Relaxed structures from a DFT study of these cases:
- the reaction C6H11* + H2 → C6H12 + H* at a full inhibitor layer of 3-hexyne (bound by hexyne + H* → C6H11*; 2.5 per nm²) on amorphous HfO2 with 6.7 OH per nm²
- the reaction C6H11O* + H2 → C6H12O + H* at a full inhibitor layer of 3-hexyne (bound by hexyne + H* → C6H11*; 2.5 per nm²) on amorphous HfO2 with 6.7 OH per nm²
- H2 adsorbed on a full inhibitor layer of 3-hexyne (bound by hexyne + H* → C6H11*; 2.5 per nm²) on amorphous HfO2 with 6.7 OH per nm²

They can include metastable forms and reference structures, such as a clean host or a free molecule. Learned potentials proposed many of the starting structures, and made any amorphous part.

A slab (C18H46Hf28O63), relaxed in r2SCAN+rVV10 with the first 49 atoms held:
155
Lattice="11.0452 0 0 -0.3012 10.8186 0 0 0 32.5" pbc="T T F"
H 3.936 6.808 6
O 4.147 7.473 6.655
H 0.503 1.544 7.021
H 2.618 3.776 7.005
O 1.034 0.885 7.479
O 1.971 3.436 7.627
H 6.892 8.544 7.691
O 1.544 9.102 7.869
O 9.528 8.735 8.066
Hf 3.057 7.979 8.209
H 4.377 10.627 8.22
O 2.018 6.307 8.3
O 4.565 9.685 8.312
O 6.901 8.257 8.61
Hf -0.088 9.996 8.559
O 10.165 4.413 8.75
Hf 2.333 1.742 8.914
O 4.261 1.958 8.916
Hf 1.026 4.792 8.981
H 6.879 6.044 8.958
O 9.872 0.572 9.287
O 6.962 5.309 9.578
O 7.571 2.533 9.751
Hf 8.725 8.243 9.782
O 1.72 0.124 9.932
Hf 5.617 9.168 10.042
O 1.548 3.061 10.13
Hf 8.717 4.309 10.109
O 3.958 7.954 10.117
Hf 5.618 2.347 10.356
O 9.403 6.454 10.389
O 10.53 9.066 10.431
O 5.564 0.263 10.567
Hf 8.797 1.012 10.78
O 7.66 9.826 10.836
O 0.983 5.385 10.872
O 5.046 4.194 10.951
O 6.887 7.56 10.973
O 9.74 2.813 11.216
Hf 6.206 5.764 11.69
O 1.466 8.172 11.661
Hf 0.733 10.249 11.7
Hf -0.152 6.857 11.828
Hf 0.517 3.438 11.92
O 7.726 4.499 11.956
O 4.279 2.079 12.061
O 6.846 1.814 12.203
Hf 3.387 7.977 12.179
O 5.192 9.052 12.168
O 9.965 0.174 12.263
O 0.994 1.489 12.344
O 4.177 6.121 12.348
Hf 5.179 0.304 12.632
O 10.292 5.046 12.605
O 2.786 10.178 12.555
Hf 7.389 8.7 12.748
Hf 4.034 3.958 12.806
O 9.413 8.104 12.796
O 2.073 3.969 13.147
O 6.767 6.894 13.477
O 6.71 10.468 13.484
Hf 7.49 3.153 13.584
O 5.806 4.324 13.576
O 0.45 9.912 13.735
O 0.387 6.884 13.936
Hf 10.791 1.071 13.99
O -0.065 3.165 14.214
O 8.866 1.756 14.27
O 2.99 8.1 14.257
O 4.472 0.074 14.516
Hf 10.227 5.169 14.592
Hf 10.15 8.615 14.75
O 8.274 4.726 14.834
H 5.732 4.965 14.841
O 7.943 8.78 14.848
Hf 2.265 10.081 14.753
O 6.525 1.91 14.977
O 3.889 2.857 14.954
Hf 7.907 0.173 15.142
O 1.571 1.241 15.066
Hf 1.847 3.349 15.121
O 3.159 5.219 15.113
Hf 7.435 6.699 15.396
Hf 1.895 6.824 15.419
O 9.623 10.546 15.392
O 9.47 6.854 15.632
O 0.737 5.049 15.835
O 5.802 5.408 15.775
O 0.98 8.643 15.89
Hf 4.881 1.421 15.969
O 6.568 0.144 16.728
O 3.147 10.742 16.675
Hf 4.198 4.773 16.831
H 9.001 2.952 16.94
O 6.804 7.586 17.059
O 2.456 3.455 17.192
O 2.997 6.522 17.238
H 1.198 1.215 17.341
H 7.145 4.395 17.274
H 6.152 10.204 17.343
H 2.863 0.111 17.419
O 5.039 2.889 17.471
H 9.225 9.001 17.487
C 9.096 2.801 18.022
H 5.819 3.032 18.041
H 3.133 7.043 18.034
H 4.778 8.803 17.997
H 10.131 2.528 18.232
C 1.434 1.638 18.317
H 8.448 1.96 18.291
C 2.074 2.819 18.343
C 7.317 4.508 18.341
C 6.744 8.159 18.256
H 9.424 4.853 18.536
O 5.14 5.404 18.531
C 9.051 9.093 18.56
H 1.154 9.724 18.636
C 5.634 8.816 18.672
C 8.683 4.072 18.768
H 8.704 10.112 18.751
H 1.107 5.283 18.932
H 8.423 7.057 18.884
C 8.028 8.064 19.035
C 6.323 5.071 19.071
H 10.01 8.953 19.059
H 4.796 0.494 19.171
H 10.932 0.711 19.447
H 6.523 0.684 19.461
C 0.974 0.847 19.503
H 3.313 4.132 19.456
C 2.352 3.622 19.574
C 1.327 10.28 19.563
H 2.407 10.368 19.71
H 8.742 3.907 19.847
C 1.242 4.651 19.813
C 5.609 0.23 19.852
H 0.295 4.147 20.012
H 3.667 6.903 20.015
C 5.454 9.527 19.98
H 7.85 8.187 20.104
H 3.051 7.252 20.25
H 1.166 1.384 20.434
H 2.455 2.97 20.443
H 0.925 9.685 20.387
C 6.429 5.384 20.536
H 4.557 9.141 20.479
H 1.476 5.292 20.665
H 6.164 6.44 20.658
H 6.287 9.31 20.653
H 5.388 0.685 20.821
H 7.463 5.274 20.864
H 5.7 3.464 21.247
H 4.461 4.718 21.166
C 5.507 4.528 21.404
H 5.655 4.749 22.463

A slab (C18H44Hf28O63), relaxed in r2SCAN+rVV10 with the first 49 atoms held:
153
Lattice="11.0452 0 0 -0.3012 10.8186 0 0 0 32.5" pbc="T T F"
H 3.936 6.808 6
O 4.147 7.473 6.655
H 0.503 1.544 7.021
H 2.618 3.776 7.005
O 1.034 0.885 7.479
O 1.971 3.436 7.627
H 6.892 8.544 7.691
O 1.544 9.102 7.869
O 9.528 8.735 8.066
Hf 3.057 7.979 8.209
H 4.377 10.627 8.22
O 2.018 6.307 8.3
O 4.565 9.685 8.312
O 6.901 8.257 8.61
Hf -0.088 9.996 8.559
O 10.165 4.413 8.75
Hf 2.333 1.742 8.914
O 4.261 1.958 8.916
Hf 1.026 4.792 8.981
H 6.879 6.044 8.958
O 9.872 0.572 9.287
O 6.962 5.309 9.578
O 7.571 2.533 9.751
Hf 8.725 8.243 9.782
O 1.72 0.124 9.932
Hf 5.617 9.168 10.042
O 1.548 3.061 10.13
Hf 8.717 4.309 10.109
O 3.958 7.954 10.117
Hf 5.618 2.347 10.356
O 9.403 6.454 10.389
O 10.53 9.066 10.431
O 5.564 0.263 10.567
Hf 8.797 1.012 10.78
O 7.66 9.826 10.836
O 0.983 5.385 10.872
O 5.046 4.194 10.951
O 6.887 7.56 10.973
O 9.74 2.813 11.216
Hf 6.206 5.764 11.69
O 1.466 8.172 11.661
Hf 0.733 10.249 11.7
Hf -0.152 6.857 11.828
Hf 0.517 3.438 11.92
O 7.726 4.499 11.956
O 4.279 2.079 12.061
O 6.846 1.814 12.203
Hf 3.387 7.977 12.179
O 5.192 9.052 12.168
O 9.956 0.172 12.267
O 0.984 1.486 12.337
O 4.176 6.119 12.346
Hf 5.174 0.302 12.637
O 10.293 5.045 12.602
O 2.786 10.184 12.556
Hf 7.389 8.697 12.747
Hf 4.038 3.965 12.806
O 9.411 8.103 12.794
O 2.078 3.947 13.145
O 6.762 6.889 13.476
O 6.712 10.465 13.478
Hf 7.49 3.146 13.587
O 5.806 4.314 13.587
O 0.447 9.912 13.733
O 0.392 6.883 13.927
Hf 10.786 1.069 13.986
O -0.067 3.163 14.212
O 8.865 1.752 14.285
O 2.997 8.104 14.254
O 4.478 0.047 14.532
Hf 10.233 5.166 14.588
Hf 10.15 8.616 14.749
O 8.28 4.723 14.822
O 7.939 8.775 14.847
Hf 2.256 10.086 14.758
H 5.763 4.93 14.873
O 1.569 1.243 15.047
O 6.519 1.89 14.966
O 3.894 2.86 14.999
Hf 7.904 0.16 15.141
Hf 1.846 3.348 15.119
O 3.169 5.21 15.085
Hf 7.443 6.682 15.388
Hf 1.905 6.823 15.409
O 9.622 10.541 15.398
O 9.478 6.85 15.615
O 0.754 5.05 15.82
O 5.838 5.369 15.809
O 0.982 8.641 15.881
Hf 4.886 1.405 15.979
O 6.575 0.132 16.741
O 3.083 10.8 16.688
Hf 4.194 4.735 16.809
O 6.872 7.543 17.076
H 0.799 1.464 17.248
O 2.452 3.454 17.212
O 3.019 6.521 17.202
H 6.135 10.182 17.339
H 2.743 0.24 17.366
H 9.485 3.825 17.403
O 5.067 2.866 17.472
H 7.159 4.364 17.58
H 9.349 8.353 17.676
H 4.692 8.665 17.711
H 9.68 5.479 17.988
H 3.236 7.031 17.987
H 5.797 3.01 18.103
C 1.148 1.764 18.234
C 6.628 8.121 18.245
C 2.03 2.773 18.322
C 9.643 4.432 18.302
H 8.751 9.883 18.34
C 5.435 8.705 18.508
O 4.992 5.374 18.564
C 9.004 8.847 18.585
H 10.618 4.16 18.703
C 7.188 4.51 18.658
H 0.993 9.854 18.701
H 4.684 0.45 19.046
H 10.596 0.773 19.218
C 6.105 5.072 19.245
C 7.805 8.107 19.178
C 8.508 4.19 19.294
H 1.951 5.318 19.261
H 8.082 7.061 19.347
H 9.837 8.86 19.288
C 0.611 0.983 19.396
H 3.691 3.417 19.441
H 8.548 3.141 19.623
C 2.621 3.278 19.604
C 1.052 10.477 19.599
H 6.34 0.416 19.653
C 5.329 0.038 19.826
C 5.006 9.324 19.807
H 2.108 10.664 19.812
H 3.984 8.992 20.028
C 2.004 4.596 20.078
H 7.536 8.54 20.142
H 8.664 4.787 20.201
H 0.652 1.572 20.316
H 2.523 2.516 20.379
H 0.637 9.905 20.433
H 0.991 4.441 20.453
H 5.62 8.949 20.629
C 6.038 5.395 20.716
H 4.978 0.428 20.786
H 2.603 5.034 20.879
H 5.254 6.143 20.852
H 6.98 5.851 21.035
H 4.813 3.7 21.32
H 6.548 3.42 21.46
C 5.762 4.168 21.587
H 5.719 4.439 22.643

A slab (C12H34Hf28O63), relaxed in r2SCAN+rVV10 with the first 49 atoms held:
137
Lattice="11.0452 0 0 -0.3012 10.8186 0 0 0 32.5" pbc="T T F"
H 3.936 6.808 6
O 4.147 7.473 6.655
H 0.503 1.544 7.021
H 2.618 3.776 7.005
O 1.034 0.885 7.479
O 1.971 3.436 7.627
H 6.892 8.544 7.691
O 1.544 9.102 7.869
O 9.528 8.735 8.066
Hf 3.057 7.979 8.209
H 4.377 10.627 8.22
O 2.018 6.307 8.3
O 4.565 9.685 8.312
O 6.901 8.257 8.61
Hf -0.088 9.996 8.559
O 10.165 4.413 8.75
Hf 2.333 1.742 8.914
O 4.261 1.958 8.916
Hf 1.026 4.792 8.981
H 6.879 6.044 8.958
O 9.872 0.572 9.287
O 6.962 5.309 9.578
O 7.571 2.533 9.751
Hf 8.725 8.243 9.782
O 1.72 0.124 9.932
Hf 5.617 9.168 10.042
O 1.548 3.061 10.13
Hf 8.717 4.309 10.109
O 3.958 7.954 10.117
Hf 5.618 2.347 10.356
O 9.403 6.454 10.389
O 10.53 9.066 10.431
O 5.564 0.263 10.567
Hf 8.797 1.012 10.78
O 7.66 9.826 10.836
O 0.983 5.385 10.872
O 5.046 4.194 10.951
O 6.887 7.56 10.973
O 9.74 2.813 11.216
Hf 6.206 5.764 11.69
O 1.466 8.172 11.661
Hf 0.733 10.249 11.7
Hf -0.152 6.857 11.828
Hf 0.517 3.438 11.92
O 7.726 4.499 11.956
O 4.279 2.079 12.061
O 6.846 1.814 12.203
Hf 3.387 7.977 12.179
O 5.192 9.052 12.168
O 9.962 0.175 12.263
O 0.991 1.488 12.341
O 4.179 6.124 12.349
Hf 5.168 0.301 12.641
O 10.284 5.043 12.592
O 2.786 10.193 12.562
Hf 4.041 3.958 12.816
O 9.406 8.108 12.805
Hf 7.385 8.691 12.752
O 2.073 3.993 13.147
O 6.771 6.879 13.473
O 6.713 10.464 13.48
Hf 7.481 3.152 13.584
O 5.806 4.321 13.599
O 0.443 9.909 13.731
O 0.394 6.875 13.91
Hf 10.781 1.066 13.984
O -0.061 3.157 14.195
O 3.007 8.111 14.246
O 8.859 1.752 14.289
O 4.487 0.033 14.55
Hf 10.239 5.155 14.575
O 8.286 4.718 14.831
Hf 10.151 8.615 14.757
Hf 2.251 10.09 14.761
O 3.871 2.811 14.9
H 5.722 4.967 14.924
O 7.912 8.758 14.875
O 1.564 1.226 15.048
O 6.511 1.892 14.965
Hf 7.892 0.167 15.144
Hf 1.86 3.346 15.106
O 3.205 5.224 15.121
Hf 7.466 6.663 15.383
Hf 1.911 6.812 15.365
O 9.609 10.533 15.397
O 9.501 6.841 15.606
O 0.757 5.037 15.805
O 5.825 5.412 15.842
O 0.985 8.638 15.868
Hf 4.864 1.438 15.96
O 3.084 10.817 16.709
O 6.568 0.16 16.758
Hf 4.187 4.831 16.912
H 0.972 1.427 17.22
O 2.499 3.477 17.171
O 2.926 6.583 17.199
O 7.047 7.391 17.185
H 6.125 10.177 17.304
H 2.752 0.216 17.403
H 4.805 8.511 17.426
O 5.083 2.927 17.46
H 2.914 7.082 18.019
C 0.913 2.027 18.126
H 5.804 3.035 18.086
H 9.399 7.856 18.087
C 1.684 3.122 18.216
H 0.722 5.686 18.314
C 6.643 8.028 18.27
C 5.42 8.615 18.321
H 8.987 9.514 18.545
O 4.922 5.43 18.635
H 10.08 1.255 18.753
H 5.121 6.345 18.869
C 9.032 8.481 18.902
H 2.728 8.902 18.918
C 0.002 1.518 19.198
H 0.472 10.308 19.153
H 4.671 10.407 19.227
H 10.681 4.726 19.308
C 0.637 5.16 19.265
C 1.705 4.067 19.381
C 7.66 8.003 19.377
H 2.7 4.519 19.45
C 4.781 9.34 19.467
H 7.742 6.964 19.719
H 9.758 8.44 19.715
C 3.388 8.788 19.784
C 0.585 0.28 19.884
H 10.842 2.291 19.941
H 0.732 5.884 20.077
H 3.438 7.729 20.056
H 7.319 8.597 20.226
H 1.558 3.506 20.307
H 1.534 0.526 20.366
H 5.406 9.291 20.361
H 2.922 9.321 20.615
H 10.65 10.698 20.64

A molecule (C6H12), relaxed in r2SCAN+rVV10:
18
C6H12
H 0.947 -1.308 -0.177
C -0.445 0.878 2.649
C -0.614 -0.437 1.886
C -0.736 -0.226 0.412
C 0.1 -0.704 -0.505
C -0.003 -0.465 -1.977
C 1.223 0.258 -2.535
H 0.466 1.392 2.337
H -0.389 0.707 3.725
H -1.285 1.55 2.46
H -1.512 -0.945 2.258
H 0.23 -1.101 2.092
H -0.112 -1.424 -2.496
H -0.908 0.111 -2.19
H 1.336 1.24 -2.073
H 1.144 0.395 -3.615
H 2.135 -0.309 -2.335
H -1.576 0.387 0.085
